Relaxed point defects in Ta5Ru6Rh (Immm)

Each is one defect in a periodic cell, named by the atoms that it adds and removes. Nearby atoms may have rearranged, and its site needn't be the most stable one. Unless it was free, the lattice is the bulk crystal's, which may come from another functional.

Cu in place of one Ta atom (CuRh5Ru30Ta24), relaxed in r2SCAN:
60
Lattice="6.3793 3.4271 -6.3534 6.3793 3.4271 6.3534 -4.2529 -13.7083 0" pbc="T T T"
Ta 4.292 -6.841 -4.538
Ta 4.214 -0.013 -4.538
Ru 2.125 -8.587 -4.232
Ru 2.129 -4.984 -4.207
Ru 6.376 -1.87 -4.207
Ru 6.381 1.733 -4.232
Ta 4.253 -3.427 -4.029
Ta 2.141 -6.869 -2.309
Ta 6.364 0.015 -2.309
Ru 0.012 -8.47 -2.151
Ta 6.503 -6.857 -2.179
Ta 2.003 0.003 -2.179
Ru 8.493 1.615 -2.151
Ru 4.268 -8.471 -2.15
Ru 4.288 -5.305 -2.133
Ru 4.218 -1.549 -2.133
Ru 4.238 1.617 -2.15
Ta 2.134 -3.449 -1.769
Ta 6.372 -3.405 -1.769
Ta 6.379 3.427 -1.816
Ru -2.189 -12.147 0
Rh -0.019 -10.289 0
Ru 2.132 -8.376 0
Ru -2.134 -8.337 0
Ta 0.005 -6.881 0
Ta 4.29 -6.92 0
Ru 2.161 -5.399 0
Ru 6.412 -5.316 0
Rh 0.019 -3.482 0
Rh 4.253 -3.427 0
Rh 8.487 -3.372 0
Ru 2.094 -1.538 0
Ru 6.345 -1.455 0
Cu 0 0 0
Ta 8.501 0.027 0
Ta 4.215 0.066 0
Ru 6.374 1.521 0
Ru 10.64 1.483 0
Rh 8.524 3.435 0
Ru 10.695 5.293 0
Ta 2.134 -3.449 1.769
Ta 6.372 -3.405 1.769
Ta 6.379 3.427 1.816
Ru 4.268 -8.471 2.15
Ru 4.288 -5.305 2.133
Ru 4.218 -1.549 2.133
Ru 4.238 1.617 2.15
Ru 0.012 -8.47 2.151
Ta 6.503 -6.857 2.179
Ta 2.003 0.003 2.179
Ru 8.493 1.615 2.151
Ta 2.141 -6.869 2.309
Ta 6.364 0.015 2.309
Ta 4.253 -3.427 4.029
Ru 2.125 -8.587 4.232
Ru 2.129 -4.984 4.207
Ru 6.376 -1.87 4.207
Ru 6.381 1.733 4.232
Ta 4.292 -6.841 4.538
Ta 4.214 -0.013 4.538

Cu in place of one Ru atom (CuRh5Ru29Ta25), relaxed in r2SCAN:
60
Lattice="6.3793 3.4271 -6.3534 6.3793 3.4271 6.3534 -4.2529 -13.7083 0" pbc="T T T"
Ta 4.252 -6.842 -4.566
Ta 4.253 -0.003 -4.564
Ru 2.133 -8.693 -4.222
Ru 2.134 -5.013 -4.203
Ru 6.374 -1.836 -4.208
Ru 6.386 1.836 -4.213
Ta 4.25 -3.425 -4.037
Ta 2.132 -6.859 -2.293
Ta 6.385 -6.843 -2.307
Ta 2.139 0.001 -2.301
Ta 6.383 -0.001 -2.307
Ru 0.001 -8.408 -2.157
Ru 4.274 -8.409 -2.175
Ru 4.257 -5.262 -2.119
Ru 4.254 -1.589 -2.137
Ru 4.277 1.597 -2.131
Ru 8.508 1.593 -2.138
Ta 2.125 -3.431 -1.768
Ta 6.396 -3.43 -1.77
Ta 6.385 3.417 -1.805
Ta -4.243 -13.684 0.001
Ru -2.11 -12.189 0.002
Rh 0.043 -10.218 0.002
Ru -2.104 -8.351 0.002
Cu 2.081 -8.423 0.002
Ta 0.013 -6.858 0.001
Ta 4.234 -6.934 0.001
Ru 2.147 -5.429 0.001
Ru 6.334 -5.386 0.001
Rh 0.013 -3.444 0.001
Rh 4.249 -3.431 0.002
Rh 8.501 -3.424 0.001
Ru 2.128 -1.486 0.001
Ru 6.383 -1.484 0.001
Ta 4.262 0.011 0.002
Ta 8.508 -0.001 0.001
Ru 6.401 1.515 0.002
Ru 10.653 1.495 0.002
Rh 8.436 3.514 0.002
Ru 10.642 5.344 0.001
Ta 2.125 -3.431 1.771
Ta 6.396 -3.43 1.773
Ta 6.385 3.417 1.809
Ru 4.256 -5.262 2.122
Ru 4.254 -1.589 2.14
Ru 4.277 1.597 2.134
Ru 8.508 1.593 2.141
Ru 0.001 -8.408 2.161
Ru 4.274 -8.409 2.178
Ta 2.132 -6.859 2.295
Ta 6.385 -6.843 2.309
Ta 2.139 0.001 2.304
Ta 6.383 -0.001 2.31
Ta 4.25 -3.425 4.04
Ru 2.133 -8.693 4.225
Ru 2.134 -5.013 4.206
Ru 6.374 -1.836 4.211
Ru 6.386 1.837 4.215
Ta 4.252 -6.842 4.569
Ta 4.253 -0.003 4.566

Cu in place of one Rh atom (CuRh4Ru30Ta25), relaxed in r2SCAN:
60
Lattice="6.3793 3.4271 -6.3534 6.3793 3.4271 6.3534 -4.2529 -13.7083 0" pbc="T T T"
Ta 6.357 3.36 -6.352
Ta 4.246 -6.855 -4.566
Ta 4.34 -0.008 -4.544
Ru 2.112 -8.717 -4.225
Ru 2.142 -4.979 -4.207
Ru 6.402 -1.846 -4.192
Ru 6.393 1.85 -4.188
Ta 4.255 -3.4 -4.032
Ta 2.132 -6.877 -2.317
Ta 6.344 -6.868 -2.284
Ta 2.131 0.002 -2.263
Ta 6.423 0.02 -2.284
Ru -0.014 -8.432 -2.156
Ru 4.247 1.584 -2.163
Ru 4.239 -8.552 -2.11
Ru 4.246 -5.297 -2.143
Ru 4.275 -1.56 -2.124
Ru 8.528 1.702 -2.11
Ta 2.049 -10.269 -1.806
Ta 2.14 -3.422 -1.784
Ta 6.384 -3.425 -1.763
Ru -2.17 -12.214 0.001
Rh -0.032 -10.287 0.002
Ru 2.101 -8.388 0.001
Ru -2.134 -8.33 0.002
Ta 4.236 -6.898 0.001
Ta 0.004 -6.847 0.001
Ru 2.147 -5.374 0.002
Ru 6.373 -5.387 0.002
Rh 0.039 -3.418 0.002
Rh 4.25 -3.431 0.002
Rh 8.518 -3.418 0.002
Ru 2.179 -1.489 0.001
Ru 6.391 -1.463 0.002
Ta 8.531 0.044 0.002
Ta 4.284 0.074 0.001
Ru 10.662 1.539 0.001
Ru 6.405 1.558 0.001
Cu 8.51 3.431 0.002
Ru 10.617 5.301 0.001
Ta 2.048 -10.269 1.809
Ta 2.14 -3.422 1.787
Ta 6.384 -3.425 1.766
Ru 4.239 -8.552 2.113
Ru 4.246 -5.297 2.146
Ru 4.275 -1.56 2.127
Ru 8.528 1.702 2.113
Ru -0.014 -8.432 2.159
Ru 4.247 1.583 2.166
Ta 2.132 -6.877 2.32
Ta 6.344 -6.869 2.287
Ta 2.131 0.002 2.266
Ta 6.423 0.02 2.287
Ta 4.255 -3.4 4.035
Ru 2.112 -8.717 4.228
Ru 2.142 -4.979 4.21
Ru 6.402 -1.846 4.195
Ru 6.393 1.849 4.191
Ta 4.34 -0.008 4.547
Ta 4.246 -6.854 4.569

Au in place of one Ta atom (AuRh5Ru30Ta24), relaxed in r2SCAN:
60
Lattice="6.3793 3.4271 -6.3534 6.3793 3.4271 6.3534 -4.2529 -13.7083 0" pbc="T T T"
Ta 4.329 -6.816 -4.518
Ta 4.177 -0.038 -4.518
Ru 2.136 -8.49 -4.211
Ru 2.137 -4.986 -4.206
Ru 6.369 -1.868 -4.206
Ru 6.37 1.636 -4.211
Ta 4.253 -3.427 -4.032
Ta 2.156 -6.847 -2.284
Ta 6.35 -0.007 -2.284
Ru 0.028 -8.449 -2.158
Ta 6.543 -6.857 -2.178
Ta 1.963 0.003 -2.178
Ru 8.477 1.595 -2.158
Ru 4.274 -8.463 -2.149
Ru 4.309 -5.304 -2.129
Ru 4.197 -1.551 -2.129
Ru 4.232 1.608 -2.149
Ta 2.142 -3.472 -1.779
Ta 6.363 -3.383 -1.779
Ta 6.379 3.427 -1.817
Ru -2.143 -12.078 0
Rh 0.022 -10.27 0
Ru 2.146 -8.366 0
Ru -2.125 -8.33 0
Ta 0.005 -6.877 0
Ta 4.313 -6.921 0
Ru 2.175 -5.402 0
Ru 6.373 -5.262 0
Rh 0.028 -3.515 0
Rh 4.253 -3.427 0
Rh 8.478 -3.339 0
Ru 2.133 -1.592 0
Ru 6.331 -1.452 0
Au 0 0 0
Ta 8.5 0.023 0
Ta 4.193 0.067 0
Ru 6.359 1.512 0
Ru 10.631 1.476 0
Rh 8.484 3.416 0
Ru 10.648 5.224 0
Ta 2.142 -3.472 1.779
Ta 6.363 -3.383 1.779
Ta 6.379 3.427 1.817
Ru 4.274 -8.463 2.149
Ru 4.309 -5.304 2.129
Ru 4.197 -1.551 2.129
Ru 4.232 1.608 2.149
Ru 0.028 -8.449 2.158
Ta 6.543 -6.857 2.178
Ta 1.963 0.003 2.178
Ru 8.477 1.595 2.158
Ta 2.156 -6.847 2.284
Ta 6.35 -0.007 2.284
Ta 4.253 -3.427 4.032
Ru 2.136 -8.49 4.211
Ru 2.137 -4.986 4.206
Ru 6.369 -1.868 4.206
Ru 6.37 1.636 4.211
Ta 4.329 -6.816 4.518
Ta 4.177 -0.038 4.518

Au in place of one Ru atom (AuRh5Ru29Ta25), relaxed in r2SCAN:
60
Lattice="6.3793 3.4271 -6.3534 6.3793 3.4271 6.3534 -4.2529 -13.7083 0" pbc="T T T"
Ta 4.374 -6.805 -4.579
Ta 4.199 -0.026 -4.578
Au 2.131 -8.535 -4.252
Ru 2.142 -5.017 -4.202
Ru 6.383 -1.775 -4.23
Ru 6.365 1.696 -4.203
Ta 4.264 -3.398 -4.051
Ta 6.374 -6.853 -2.297
Ta 2.145 -6.73 -2.254
Ta 2.112 -0.011 -2.301
Ta 6.369 -0.032 -2.262
Ru 0.065 -8.385 -2.182
Ru 4.201 -8.408 -2.169
Ru 4.224 1.538 -2.151
Ru 8.512 1.534 -2.151
Ru 4.286 -5.214 -2.128
Ru 4.248 -1.611 -2.126
Ta 2.107 -3.417 -1.79
Ta 6.412 -3.43 -1.766
Ta 6.377 3.406 -1.789
Rh -0.013 -3.396 -0.082
Rh 8.515 -3.393 -0.108
Ru -2.193 -12.244 0.027
Rh 0.01 -10.278 -0.027
Ru -2.111 -8.345 -0.016
Ru 2.154 -8.338 -0.008
Ta 0.013 -6.87 0.014
Ta 4.262 -6.8 0.011
Ru 6.443 -5.387 0.031
Ru 2.116 -5.341 0.011
Rh 4.272 -3.438 0.02
Ru 2.164 -1.521 0.003
Ru 6.367 -1.483 0.006
Ta -0.01 -0.16 0.015
Ta 4.233 0.04 0.007
Ta 8.512 0.001 0.008
Ru 6.379 1.495 0.018
Ru 10.646 1.494 -0.008
Rh 8.475 3.413 -0.019
Ru 10.559 5.338 -0.021
Ta 2.096 -10.269 1.772
Ta 2.185 -3.446 1.793
Ta 6.291 -3.379 1.78
Ru 4.242 -8.442 2.129
Ru 4.252 -1.571 2.143
Ru 8.506 1.586 2.14
Ru 0.013 -8.397 2.168
Ru 4.281 -5.29 2.166
Ru 4.215 1.56 2.155
Ta 2.138 -6.852 2.33
Ta 6.395 -6.925 2.33
Ta 2.097 -0.064 2.322
Ta 6.373 -0.005 2.295
Ta 4.268 -3.435 4.065
Ru 2.128 -8.737 4.241
Ru 2.132 -4.999 4.205
Ru 6.367 -1.817 4.223
Ru 6.366 1.846 4.187
Ta 4.274 -6.871 4.578
Ta 4.219 -0.006 4.557

Au in place of one Rh atom (AuRh4Ru30Ta25), relaxed in r2SCAN:
60
Lattice="6.3793 3.4271 -6.3534 6.3793 3.4271 6.3534 -4.2529 -13.7083 0" pbc="T T T"
Ta 4.254 -6.857 -4.57
Ta 4.352 -0.003 -4.53
Ru 2.119 -8.704 -4.222
Ru 2.14 -5.005 -4.212
Ru 6.391 -1.845 -4.192
Ru 6.384 1.855 -4.195
Ta 4.257 -3.417 -4.04
Ta 2.131 -6.86 -2.31
Ta 6.353 -6.854 -2.284
Ta 2.131 0.003 -2.283
Ta 6.414 0.005 -2.284
Ru -0.003 -8.433 -2.156
Ru 4.257 1.579 -2.156
Ru 4.243 -8.465 -2.15
Ru 4.248 -5.271 -2.138
Ru 4.268 -1.573 -2.127
Ru 8.523 1.615 -2.149
Ta 2.036 -10.274 -1.821
Ta 2.133 -3.419 -1.78
Ta 6.383 -3.425 -1.769
Ru -2.143 -12.213 0.002
Rh -0.011 -10.282 0.003
Ru 2.1 -8.364 0.002
Ru -2.128 -8.338 0.001
Ta 4.241 -6.869 0.001
Ta 0.004 -6.848 0.001
Ru 2.139 -5.365 0.001
Ru 6.374 -5.37 0.001
Rh 0.019 -3.423 0.002
Rh 4.249 -3.427 0.002
Rh 8.519 -3.422 0.002
Ru 2.151 -1.49 0.001
Ru 6.391 -1.48 0.002
Ta -0.008 -0.028 0.001
Ta 4.27 0.034 0.001
Ta 8.526 0.015 0.001
Ru 6.381 1.518 0.002
Ru 10.664 1.514 0.001
Au 8.51 3.43 0.001
Ru 10.64 5.34 0.001
Ta 2.037 -10.275 1.824
Ta 2.133 -3.419 1.783
Ta 6.383 -3.425 1.772
Ru 4.247 -5.271 2.141
Ru 4.268 -1.573 2.131
Ru 4.244 -8.465 2.153
Ru -0.003 -8.432 2.159
Ru 4.257 1.578 2.159
Ru 8.523 1.615 2.152
Ta 2.131 -6.86 2.313
Ta 6.353 -6.854 2.286
Ta 2.131 0.002 2.286
Ta 6.414 0.005 2.287
Ta 4.256 -3.417 4.043
Ru 2.119 -8.703 4.226
Ru 2.14 -5.006 4.215
Ru 6.391 -1.846 4.195
Ru 6.384 1.855 4.198
Ta 4.352 -0.003 4.532
Ta 4.254 -6.857 4.572

Pb in place of one Ta atom (PbRh5Ru30Ta24), relaxed in r2SCAN:
60
Lattice="6.3793 3.4271 -6.3534 6.3793 3.4271 6.3534 -4.2529 -13.7083 0" pbc="T T T"
Ta 4.274 -6.835 -4.556
Ta 4.239 -0.014 -4.555
Ru 2.128 -8.597 -4.167
Ru 2.134 -4.995 -4.202
Ru 6.38 -1.856 -4.201
Ru 6.386 1.748 -4.168
Ta 4.257 -3.426 -4.041
Ta 2.136 -6.851 -2.298
Ta 6.416 -6.852 -2.284
Ta 2.099 0.003 -2.284
Ta 6.378 0.003 -2.298
Ru 0.002 -8.453 -2.129
Ru 4.271 -8.454 -2.139
Ru 4.273 -5.281 -2.139
Ru 4.241 -1.568 -2.14
Ru 4.244 1.606 -2.136
Ru 8.511 1.603 -2.13
Ta 2.138 -3.442 -1.781
Ta 6.375 -3.408 -1.781
Ta 6.385 3.43 -1.78
Ru -2.107 -12.143 0.001
Rh 0.012 -10.285 0.001
Ru -2.11 -8.337 0.001
Ru 2.12 -8.345 0.001
Ta 4.266 -6.882 0.002
Ta 0.005 -6.835 0.002
Ru 2.156 -5.37 0.002
Ru 6.353 -5.302 0.001
Rh 0.013 -3.463 0.001
Rh 4.258 -3.425 0.001
Rh 8.503 -3.387 0
Ru 2.159 -1.548 0.001
Ru 6.361 -1.48 0.001
Pb 0.004 0.003 0.002
Ta 4.249 0.027 0.002
Ta 8.509 -0.01 0.002
Ru 6.39 1.496 0.001
Ru 10.623 1.489 0.002
Rh 8.504 3.436 0.001
Ru 10.623 5.293 0.001
Ta 2.139 -3.442 1.784
Ta 6.374 -3.408 1.784
Ta 6.385 3.429 1.783
Ru 0.002 -8.454 2.132
Ru 4.271 -8.454 2.142
Ru 4.273 -5.281 2.142
Ru 4.241 -1.568 2.143
Ru 4.244 1.607 2.139
Ru 8.511 1.603 2.134
Ta 2.136 -6.852 2.302
Ta 6.416 -6.852 2.287
Ta 2.098 0.003 2.287
Ta 6.378 0.003 2.302
Ta 4.257 -3.425 4.045
Ru 2.127 -8.598 4.17
Ru 2.134 -4.994 4.206
Ru 6.38 -1.857 4.204
Ru 6.387 1.748 4.171
Ta 4.274 -6.835 4.559
Ta 4.239 -0.014 4.558

Pb in place of one Ru atom (PbRh5Ru29Ta25), relaxed in r2SCAN:
60
Lattice="6.3793 3.4271 -6.3534 6.3793 3.4271 6.3534 -4.2529 -13.7083 0" pbc="T T T"
Ta 4.464 -6.774 -4.556
Ta 4.245 -0.023 -4.576
Pb 2.129 -8.488 -4.369
Ru 2.143 -5.051 -4.195
Ru 6.387 -1.816 -4.237
Ru 6.369 1.808 -4.145
Ta 4.259 -3.402 -4.039
Ta 6.387 -6.868 -2.284
Ta 2.126 -0.015 -2.314
Ta 6.377 -0.027 -2.289
Ru 0.067 -8.377 -2.175
Ta 2.139 -6.718 -2.202
Ru 4.214 -8.411 -2.139
Ru 4.295 -5.241 -2.135
Ru 4.252 -1.586 -2.136
Ru 4.227 1.548 -2.14
Ru 8.521 1.551 -2.127
Ta 2.135 -3.419 -1.791
Ta 6.39 -3.422 -1.773
Ta 6.384 3.397 -1.771
Rh 8.516 -3.373 -0.194
Ru -2.167 -12.257 -0.004
Rh 0.005 -10.279 -0.04
Ru -2.111 -8.349 -0.007
Ru 2.173 -8.341 0.014
Ta 0.009 -6.895 0.024
Ta 4.25 -6.761 0.029
Ru 6.434 -5.396 0.001
Ru 2.091 -5.331 0.015
Rh -0.011 -3.368 -0.006
Rh 4.264 -3.441 -0.016
Ru 2.193 -1.519 0.001
Ru 6.373 -1.482 0.012
Ta -0.006 -0.23 -0.016
Ta 4.258 0.045 0.002
Ta 8.516 -0.019 0.015
Ru 6.398 1.504 -0.001
Ru 10.653 1.49 0.007
Rh 8.492 3.408 -0.016
Ru 10.528 5.344 -0.016
Ta 2.083 -10.28 1.77
Ta 2.169 -3.436 1.798
Ta 6.202 -3.345 1.799
Ru 4.244 -8.462 2.123
Ru 8.515 1.589 2.135
Ru 0.022 -8.391 2.178
Ru 4.266 -5.283 2.183
Ru 4.259 -1.55 2.159
Ru 4.241 1.549 2.169
Ta 2.143 -6.86 2.343
Ta 6.35 -6.944 2.331
Ta 2.138 -0.075 2.314
Ta 6.394 -0.014 2.294
Ta 4.258 -3.418 4.083
Ru 2.138 -8.743 4.241
Ru 2.129 -4.966 4.187
Ru 6.363 -1.794 4.246
Ru 6.385 1.832 4.173
Ta 4.271 -6.872 4.58
Ta 4.232 -0.012 4.572

Pb in place of one Rh atom (PbRh4Ru30Ta25), relaxed in r2SCAN:
60
Lattice="6.3793 3.4271 -6.3534 6.3793 3.4271 6.3534 -4.2529 -13.7083 0" pbc="T T T"
Ta 4.269 -6.866 -4.565
Ta 4.466 -0.006 -4.483
Ru 2.122 -8.694 -4.238
Ru 2.146 -5.025 -4.215
Ru 6.396 -1.871 -4.176
Ru 6.389 1.886 -4.178
Ta 4.251 -3.412 -4.04
Ta 2.137 -6.866 -2.309
Ta 6.327 -6.842 -2.275
Ta 2.131 0.002 -2.279
Ta 6.44 -0.008 -2.275
Ru 4.238 -8.471 -2.154
Ru -0.009 -8.404 -2.175
Ru 4.251 1.546 -2.173
Ru 8.53 1.621 -2.154
Ru 4.241 -5.255 -2.136
Ru 4.265 -1.583 -2.114
Ta 1.921 -10.27 -1.867
Ta 2.119 -3.412 -1.786
Ta 6.383 -3.425 -1.762
Ru -2.163 -12.212 0.001
Rh 0.009 -10.283 0.002
Ru 2.109 -8.353 0.001
Ru -2.127 -8.348 0.002
Ta 0.004 -6.853 0.002
Ta 4.237 -6.82 0.002
Ru 2.134 -5.356 0.002
Ru 6.388 -5.375 0.001
Rh 0 -3.42 0.002
Rh 4.241 -3.433 0.001
Rh 8.526 -3.417 0.001
Ru 2.171 -1.492 0.001
Ru 6.381 -1.475 0.002
Ta -0.018 -0.06 0.001
Ta 8.53 -0.027 0.002
Ta 4.28 0.064 0.001
Ru 6.396 1.523 0.002
Ru 10.658 1.504 0.002
Pb 8.51 3.43 0.004
Ru 10.623 5.336 0.001
Ta 2.119 -3.411 1.788
Ta 6.383 -3.425 1.765
Ta 1.922 -10.27 1.871
Ru 4.242 -5.252 2.139
Ru 4.265 -1.583 2.116
Ru 4.237 -8.465 2.158
Ru -0.009 -8.404 2.178
Ru 4.252 1.545 2.176
Ru 8.53 1.615 2.158
Ta 2.136 -6.865 2.313
Ta 6.328 -6.841 2.278
Ta 2.131 0.002 2.278
Ta 6.439 -0.01 2.277
Ta 4.25 -3.41 4.044
Ru 2.122 -8.694 4.24
Ru 2.146 -5.022 4.218
Ru 6.397 -1.873 4.178
Ru 6.389 1.887 4.18
Ta 4.467 -0.006 4.487
Ta 4.268 -6.865 4.568

Pd in place of one Ta atom (PdRh5Ru30Ta24), relaxed in r2SCAN:
60
Lattice="6.3793 3.4271 -6.3534 6.3793 3.4271 6.3534 -4.2529 -13.7083 0" pbc="T T T"
Ta 4.359 -6.807 -4.503
Ta 4.155 -0.043 -4.503
Ru 2.148 -8.449 -4.236
Ru 2.146 -4.99 -4.197
Ru 6.368 -1.86 -4.197
Ru 6.367 1.6 -4.236
Ta 4.257 -3.425 -4.023
Ta 2.171 -6.843 -2.27
Ta 6.342 -0.006 -2.27
Ru 4.28 -8.456 -2.155
Ru 0.047 -8.435 -2.159
Ru 4.234 1.608 -2.156
Ru 8.467 1.585 -2.16
Ta 6.598 -6.85 -2.147
Ru 4.33 -5.304 -2.119
Ru 4.184 -1.545 -2.118
Ta 1.916 0 -2.148
Ta 2.146 -3.476 -1.777
Ta 6.368 -3.373 -1.778
Ta 6.384 3.429 -1.824
Ru -2.167 -12.059 0.002
Rh 0.038 -10.272 0
Ru 2.149 -8.365 0.002
Ru -2.104 -8.328 0.001
Ta 0.01 -6.851 0.003
Ta 4.344 -6.949 0.003
Ru 2.205 -5.409 0.002
Ru 6.395 -5.257 0.001
Rh 0.048 -3.536 -0.003
Rh 4.257 -3.425 0.001
Rh 8.466 -3.314 -0.003
Ru 2.12 -1.592 0.001
Ru 6.309 -1.441 0.002
Pd 0.005 0.002 0.004
Ta 8.504 0.001 0.003
Ta 4.17 0.1 0.002
Ru 6.366 1.515 0.002
Ru 10.619 1.478 0.001
Rh 8.476 3.422 0
Ru 10.681 5.209 0.002
Ta 2.15 -3.475 1.78
Ta 6.364 -3.374 1.78
Ta 6.383 3.429 1.827
Ru 4.33 -5.305 2.122
Ru 4.184 -1.544 2.121
Ru 4.28 -8.458 2.158
Ru 0.047 -8.435 2.163
Ta 6.602 -6.849 2.15
Ta 1.912 0 2.151
Ru 4.235 1.608 2.159
Ru 8.467 1.585 2.163
Ta 2.171 -6.843 2.277
Ta 6.343 -0.007 2.277
Ta 4.257 -3.425 4.029
Ru 2.146 -8.456 4.238
Ru 2.145 -4.984 4.2
Ru 6.369 -1.865 4.199
Ru 6.369 1.606 4.238
Ta 4.356 -6.807 4.505
Ta 4.158 -0.042 4.506

Pd in place of one Ru atom (PdRh5Ru29Ta25), relaxed in r2SCAN:
60
Lattice="6.3793 3.4271 -6.3534 6.3793 3.4271 6.3534 -4.2529 -13.7083 0" pbc="T T T"
Ta 4.244 -6.856 -4.578
Ta 4.25 -0.002 -4.572
Ru 2.121 -8.716 -4.22
Ru 2.135 -4.997 -4.213
Ru 6.384 -1.831 -4.214
Ru 6.374 1.832 -4.21
Ta 4.263 -3.423 -4.046
Ta 6.37 -6.854 -2.307
Ta 2.129 -6.836 -2.346
Ta 2.127 0.001 -2.303
Ta 6.376 -0.007 -2.307
Ru 0.013 -8.429 -2.146
Ru 4.236 -8.436 -2.143
Ru 4.259 -5.259 -2.144
Ru 4.255 -1.589 -2.14
Ru 4.25 1.584 -2.148
Ru 8.502 1.584 -2.149
Ta 2.13 -3.423 -1.778
Ta 6.39 -3.425 -1.773
Ta 6.376 3.382 -1.812
Ru -2.137 -12.214 0
Rh -0.03 -10.272 0
Pd 2.13 -8.391 0
Ru -2.111 -8.344 0
Ta 0.003 -6.838 0
Ta 4.252 -6.824 0
Ru 2.125 -5.367 0
Ru 6.377 -5.369 0
Rh -0.005 -3.425 0
Rh 4.269 -3.429 0
Rh 8.51 -3.423 0
Ru 2.13 -1.495 0
Ru 6.387 -1.485 0
Ta -0.002 -0.018 0
Ta 4.252 0.002 0
Ta 8.506 0.019 0
Ru 6.376 1.504 0
Ru 10.651 1.492 0
Rh 8.523 3.426 0
Ru 10.602 5.358 0
Ta 2.13 -3.423 1.778
Ta 6.39 -3.425 1.773
Ta 6.376 3.382 1.812
Ru 0.013 -8.429 2.146
Ru 4.236 -8.436 2.143
Ru 4.259 -5.259 2.144
Ru 4.255 -1.589 2.14
Ru 4.25 1.584 2.148
Ru 8.502 1.584 2.149
Ta 6.37 -6.854 2.307
Ta 2.129 -6.836 2.346
Ta 2.127 0.001 2.303
Ta 6.376 -0.007 2.307
Ta 4.263 -3.423 4.046
Ru 2.121 -8.716 4.22
Ru 2.135 -4.997 4.213
Ru 6.384 -1.831 4.214
Ru 6.374 1.832 4.21
Ta 4.244 -6.856 4.578
Ta 4.25 -0.002 4.572

Pd in place of one Rh atom (PdRh4Ru30Ta25), relaxed in r2SCAN:
60
Lattice="6.3793 3.4271 -6.3534 6.3793 3.4271 6.3534 -4.2529 -13.7083 0" pbc="T T T"
Ta 4.251 -6.854 -4.571
Ta 4.307 0 -4.55
Ru 2.121 -8.703 -4.214
Ru 2.138 -5.003 -4.212
Ru 6.391 -1.839 -4.199
Ru 6.384 1.846 -4.205
Ta 4.257 -3.419 -4.042
Ta 2.131 -6.858 -2.308
Ta 6.363 -6.858 -2.292
Ta 2.131 0.003 -2.288
Ta 6.404 0.009 -2.291
Ru 4.249 -8.466 -2.146
Ru -0.003 -8.438 -2.149
Ru 4.25 -5.273 -2.137
Ru 4.266 -1.574 -2.136
Ru 4.257 1.586 -2.146
Ru 8.518 1.616 -2.145
Ta 2.081 -10.277 -1.8
Ta 2.135 -3.422 -1.779
Ta 6.384 -3.425 -1.772
Ru -2.128 -12.213 0.002
Rh -0.01 -10.279 0.001
Ru 2.104 -8.364 0.002
Ru -2.13 -8.337 0.002
Ta 4.246 -6.883 0.001
Ta 0.004 -6.849 0.002
Ru 2.141 -5.366 0.001
Ru 6.369 -5.365 0.001
Rh 0.019 -3.426 0.001
Rh 4.25 -3.423 0.001
Rh 8.517 -3.426 0.001
Ru 2.136 -1.49 0.001
Ru 6.397 -1.484 0.001
Ta 4.268 0.009 0.002
Ta 8.52 0.03 0.002
Ru 6.374 1.516 0.002
Ru 10.66 1.515 0.002
Pd 8.51 3.431 0.002
Ru 10.647 5.342 0.001
Ta 12.752 6.851 0.001
Ta 2.082 -10.277 1.804
Ta 2.136 -3.422 1.782
Ta 6.384 -3.425 1.775
Ru 4.249 -8.465 2.149
Ru 4.25 -5.273 2.14
Ru 4.266 -1.574 2.139
Ru 4.257 1.586 2.149
Ru 8.518 1.615 2.148
Ru -0.003 -8.438 2.152
Ta 2.131 -6.858 2.311
Ta 6.363 -6.858 2.294
Ta 2.131 0.002 2.291
Ta 6.403 0.009 2.295
Ta 4.257 -3.419 4.045
Ru 2.121 -8.702 4.217
Ru 2.138 -5.004 4.215
Ru 6.39 -1.84 4.202
Ru 6.384 1.847 4.207
Ta 4.252 -6.854 4.574
Ta 4.307 0 4.553

Cr in place of one Ta atom (CrRh5Ru30Ta24, net moment 3.6 μB), relaxed in r2SCAN:
60
Lattice="6.3793 3.4271 -6.3534 6.3793 3.4271 6.3534 -4.2529 -13.7083 0" pbc="T T T"
Cr 2.13 -10.277 -6.347
Ta 4.286 -6.845 -4.554
Ta 4.227 -0.004 -4.554
Ru 2.131 -8.614 -4.228
Ru 2.133 -4.996 -4.21
Ru 6.382 -1.853 -4.21
Ru 6.383 1.764 -4.228
Ta 4.257 -3.425 -4.035
Ta 2.141 -6.857 -2.304
Ta 6.373 0.009 -2.305
Ta 6.457 -6.856 -2.227
Ta 2.057 0.006 -2.226
Ru 0.016 -8.452 -2.149
Ru 4.265 -8.452 -2.145
Ru 4.279 -5.285 -2.135
Ru 4.236 -1.564 -2.136
Ru 4.249 1.603 -2.143
Ru 8.498 1.603 -2.15
Ta 2.133 -3.435 -1.77
Ta 6.381 -3.415 -1.77
Ta 6.383 3.429 -1.805
Ru -2.162 -12.176 0.002
Rh 0.01 -10.277 -0.001
Ru 2.141 -8.361 0.002
Ru -2.132 -8.338 0.001
Ta 0.008 -6.875 0.003
Ta 4.284 -6.888 0.003
Ru 2.152 -5.381 0.001
Ru 6.41 -5.338 0.002
Rh 0.014 -3.461 -0.005
Rh 4.257 -3.424 0.001
Rh 8.502 -3.389 -0.005
Ru 2.101 -1.512 0.002
Ru 6.366 -1.468 0.001
Ta 4.231 0.031 0.003
Ta 8.507 0.029 0.003
Ru 6.37 1.512 0.002
Ru 10.646 1.49 0.001
Rh 8.502 3.428 0
Ru 10.679 5.326 0.002
Ta 2.137 -3.436 1.773
Ta 6.377 -3.414 1.772
Ta 6.384 3.429 1.808
Ru 4.267 -8.452 2.148
Ru 4.28 -5.286 2.138
Ru 4.234 -1.563 2.14
Ru 4.247 1.603 2.146
Ru 0.015 -8.455 2.152
Ta 6.464 -6.856 2.23
Ta 2.05 0.006 2.229
Ru 8.499 1.605 2.153
Ta 2.141 -6.858 2.311
Ta 6.373 0.01 2.312
Ta 4.257 -3.425 4.039
Ru 2.13 -8.628 4.23
Ru 2.132 -4.993 4.212
Ru 6.382 -1.857 4.211
Ru 6.384 1.778 4.23
Ta 4.286 -6.846 4.557
Ta 4.227 -0.003 4.556
